Relaxed structures: Fd-3m ScNi2(110) on F-43m CdTe(110)

1 cell of ScNi2(110) on 1 of CdTe(110), with [1-10] along [1-10]; the film is strained by −4.5% and −4.5% in the plane and +4.2% along its normal. The learned potential PET-MAD placed the film on the substrate, for up to three pairs of terminations. DFT then relaxed up to 6 Å on each side of the interface, with the rest of the substrate held and the rest of the film rigid, and the same atoms of each slab alone.

The interface (10 Cd, 20 Ni, 10 Sc and 10 Te atoms), relaxed in r2SCAN+rVV10:
50
Lattice="4.6152 0 0 0 6.5269 0 0 0 48" pbc="T T F"
Te 4.613 5.041 7.112
Cd 2.304 3.733 7.919
Cd 4.614 6.459 9.532
Te 2.305 1.579 9.661
Cd 2.308 3.264 11.923
Te 0 4.895 11.923
Cd 0 0 14.231
Te 2.308 1.632 14.231
Cd 2.308 3.264 16.538
Te 0 4.895 16.538
Cd 0 0 18.846
Te 2.308 1.632 18.846
Cd 2.308 3.264 21.153
Te 0 4.895 21.153
Cd 0 0 23.461
Te 2.308 1.632 23.461
Cd 2.305 3.323 25.691
Te 0.016 4.931 25.767
Te 2.95 1.918 28.144
Cd 4.354 5.724 28.477
Ni 1.859 0.347 29.765
Ni 4.077 3.447 29.775
Sc 1.81 2.86 30.735
Sc 4.136 1.031 30.889
Ni 0.666 5.177 30.92
Ni 2.996 5.187 31.038
Ni 1.811 0.277 32.22
Ni 4.154 3.521 32.22
Sc 1.829 4.294 33.404
Ni 0.669 1.899 33.455
Ni 2.978 1.899 33.453
Sc 4.135 6.015 33.462
Ni 1.823 0.277 34.714
Ni 4.13 3.53 34.717
Sc 4.132 1.057 35.967
Sc 1.826 2.76 35.967
Ni 0.671 5.168 35.966
Ni 2.98 5.175 35.968
Ni 1.823 0.281 37.21
Ni 4.132 3.534 37.21
Sc 1.824 4.327 38.421
Sc 4.132 6.015 38.422
Ni 0.67 1.91 38.471
Ni 2.977 1.906 38.47
Ni 1.823 0.368 39.784
Ni 4.13 3.449 39.78
Ni 0.67 5.168 40.781
Ni 2.977 5.174 40.784
Sc 4.136 0.929 40.947
Sc 1.829 2.889 40.95

The strained slab of Fd-3m ScNi2(110) alone (20 Ni and 10 Sc atoms), relaxed in r2SCAN+rVV10:
30
Lattice="4.6152 0 0 0 6.5269 0 0 0 25.6" pbc="T T F"
Ni 1.819 0.49 7.239
Ni 4.127 3.347 7.239
Sc 4.127 0.997 8.25
Sc 1.819 2.842 8.249
Ni 0.666 5.183 8.36
Ni 2.974 5.183 8.36
Ni 1.82 0.266 9.606
Ni 4.128 3.572 9.606
Ni 0.666 1.919 10.831
Ni 2.974 1.919 10.83
Sc 1.82 4.324 10.842
Sc 4.128 6.041 10.843
Ni 1.82 0.3 12.095
Ni 4.128 3.538 12.094
Sc 4.129 1.068 13.351
Sc 1.823 2.771 13.352
Ni 0.668 5.179 13.35
Ni 2.978 5.185 13.352
Ni 1.82 0.292 14.594
Ni 4.129 3.545 14.594
Sc 1.821 4.338 15.805
Sc 4.129 6.026 15.806
Ni 0.667 1.921 15.856
Ni 2.974 1.917 15.854
Ni 1.821 0.379 17.168
Ni 4.127 3.46 17.165
Ni 0.667 5.179 18.165
Ni 2.974 5.185 18.169
Sc 4.133 0.94 18.331
Sc 1.826 2.9 18.334

The interface (10 Cd, 20 Ni, 10 Sc and 10 Te atoms), relaxed in r2SCAN+rVV10:
50
Lattice="4.6152 0 0 0 6.5269 0 0 0 48" pbc="T T F"
Te 4.613 5.041 6.748
Cd 2.304 3.733 7.555
Cd 4.614 6.459 9.169
Te 2.305 1.579 9.297
Cd 2.308 3.264 11.559
Te 0 4.895 11.559
Cd 0 0 13.867
Te 2.308 1.632 13.867
Cd 2.308 3.264 16.174
Te 0 4.895 16.174
Cd 0 0 18.482
Te 2.308 1.632 18.482
Cd 2.308 3.264 20.789
Te 0 4.895 20.789
Cd 0 0 23.097
Te 2.308 1.632 23.097
Cd 2.326 3.363 25.315
Te 0.027 4.946 25.487
Te 2.434 1.404 27.426
Cd 0.177 5.896 28.222
Ni 2.517 3.207 29.076
Sc 0.208 2.616 29.911
Sc 2.507 0.73 30.247
Ni 1.355 4.888 30.339
Ni 3.663 4.895 30.335
Ni 0.205 0.111 31.37
Ni 2.522 3.262 31.504
Ni 1.366 1.614 32.724
Ni 3.675 1.615 32.725
Sc 0.213 3.984 32.701
Sc 2.519 5.729 32.784
Ni 2.521 3.236 33.997
Ni 0.213 6.497 33.961
Sc 2.523 0.768 35.245
Sc 0.216 2.471 35.246
Ni 1.371 4.885 35.246
Ni 3.677 4.879 35.244
Ni 2.523 3.239 36.465
Ni 0.214 6.509 36.498
Ni 1.369 1.615 37.739
Ni 3.675 1.618 37.741
Sc 0.215 4.032 37.717
Sc 2.522 5.748 37.751
Ni 2.521 3.245 38.929
Ni 0.215 0.078 39.067
Ni 1.357 4.883 40.113
Ni 3.687 4.881 40.108
Sc 0.217 2.553 40.319
Sc 2.523 0.647 40.358
Ni 2.527 3.098 41.262

The strained slab of Fd-3m ScNi2(110) alone (20 Ni and 10 Sc atoms), relaxed in r2SCAN+rVV10:
30
Lattice="4.6152 0 0 0 6.5269 0 0 0 25.6" pbc="T T F"
Ni 2.555 3.071 6.767
Sc 2.555 0.633 7.617
Sc 0.248 2.534 7.769
Ni 1.392 4.881 7.912
Ni 3.718 4.88 7.912
Ni 0.247 0.072 8.954
Ni 2.555 3.261 9.092
Ni 1.401 1.625 10.286
Ni 3.709 1.625 10.286
Sc 0.247 4.047 10.342
Sc 2.555 5.769 10.277
Ni 0.247 6.52 11.533
Ni 2.554 3.243 11.557
Sc 2.556 0.772 12.806
Sc 0.249 2.475 12.807
Ni 1.404 4.889 12.807
Ni 3.71 4.883 12.805
Ni 2.555 3.243 14.027
Ni 0.246 6.513 14.059
Ni 1.402 1.619 15.3
Ni 3.708 1.622 15.302
Sc 0.247 4.037 15.278
Sc 2.555 5.752 15.312
Ni 2.554 3.249 16.491
Ni 0.248 0.083 16.628
Ni 1.39 4.887 17.674
Ni 3.719 4.885 17.669
Sc 2.556 0.651 17.919
Sc 0.249 2.557 17.88
Ni 2.559 3.102 18.823

The interface (10 Cd, 20 Ni, 10 Sc and 10 Te atoms), relaxed in r2SCAN+rVV10:
50
Lattice="4.6152 0 0 0 6.5269 0 0 0 48" pbc="T T F"
Te 4.613 5.041 6.913
Cd 2.304 3.733 7.72
Cd 4.614 6.459 9.333
Te 2.305 1.579 9.462
Cd 2.308 3.264 11.724
Te 0 4.895 11.724
Cd 0 0 14.031
Te 2.308 1.632 14.031
Cd 2.308 3.264 16.339
Te 0 4.895 16.339
Cd 0 0 18.647
Te 2.308 1.632 18.647
Cd 2.308 3.264 20.954
Te 0 4.895 20.954
Cd 0 0 23.262
Te 2.308 1.632 23.262
Cd 2.314 3.297 25.514
Te 0.006 4.938 25.563
Cd 4.612 5.832 28.225
Te 2.305 2.359 28.26
Ni 1.171 0.696 30.049
Ni 3.437 0.697 30.046
Sc 4.613 2.956 30.03
Sc 2.305 4.832 30.082
Ni 4.611 5.551 31.148
Ni 2.305 2.287 31.357
Ni 1.148 3.97 32.481
Ni 3.462 3.969 32.482
Sc 4.613 1.528 32.571
Sc 2.305 6.374 32.561
Ni 2.304 2.381 33.816
Ni 4.612 5.585 33.772
Ni 1.15 0.71 35.029
Ni 3.458 0.71 35.029
Sc 4.612 3.13 35.039
Sc 2.304 4.824 35.038
Ni 2.304 2.343 36.287
Ni 4.613 5.604 36.287
Ni 1.151 3.976 37.535
Ni 3.458 3.973 37.533
Sc 4.613 1.563 37.557
Sc 2.305 6.386 37.556
Ni 2.304 2.352 38.764
Ni 4.612 5.597 38.764
Ni 1.15 0.711 39.987
Ni 3.457 0.711 39.989
Sc 4.612 3.05 40.157
Sc 2.306 4.896 40.153
Ni 2.305 2.504 41.13
Ni 4.614 5.446 41.131

The strained slab of Fd-3m ScNi2(110) alone (20 Ni and 10 Sc atoms), relaxed in r2SCAN+rVV10:
30
Lattice="4.6152 0 0 0 6.5269 0 0 0 25.6" pbc="T T F"
Sc 0 3.017 7.253
Sc 2.308 4.951 7.252
Ni 1.154 0.719 7.41
Ni 3.462 0.721 7.41
Ni 2.307 2.444 8.394
Ni 4.614 5.524 8.395
Ni 1.153 3.984 9.718
Ni 3.461 3.983 9.719
Sc 4.614 1.565 9.777
Sc 2.307 6.402 9.777
Ni 2.307 2.363 10.98
Ni 4.614 5.604 10.981
Ni 1.153 0.72 12.235
Ni 3.461 0.72 12.235
Sc 4.614 3.14 12.249
Sc 2.307 4.826 12.25
Ni 2.307 2.353 13.489
Ni 0 5.614 13.489
Ni 1.153 3.985 14.737
Ni 3.46 3.983 14.735
Sc 0 1.573 14.759
Sc 2.307 6.395 14.758
Ni 2.307 2.361 15.966
Ni 4.615 5.607 15.966
Ni 1.152 0.72 17.189
Ni 3.459 0.721 17.191
Sc 0 3.06 17.359
Sc 2.309 4.906 17.355
Ni 2.308 2.514 18.332
Ni 0.002 5.455 18.333
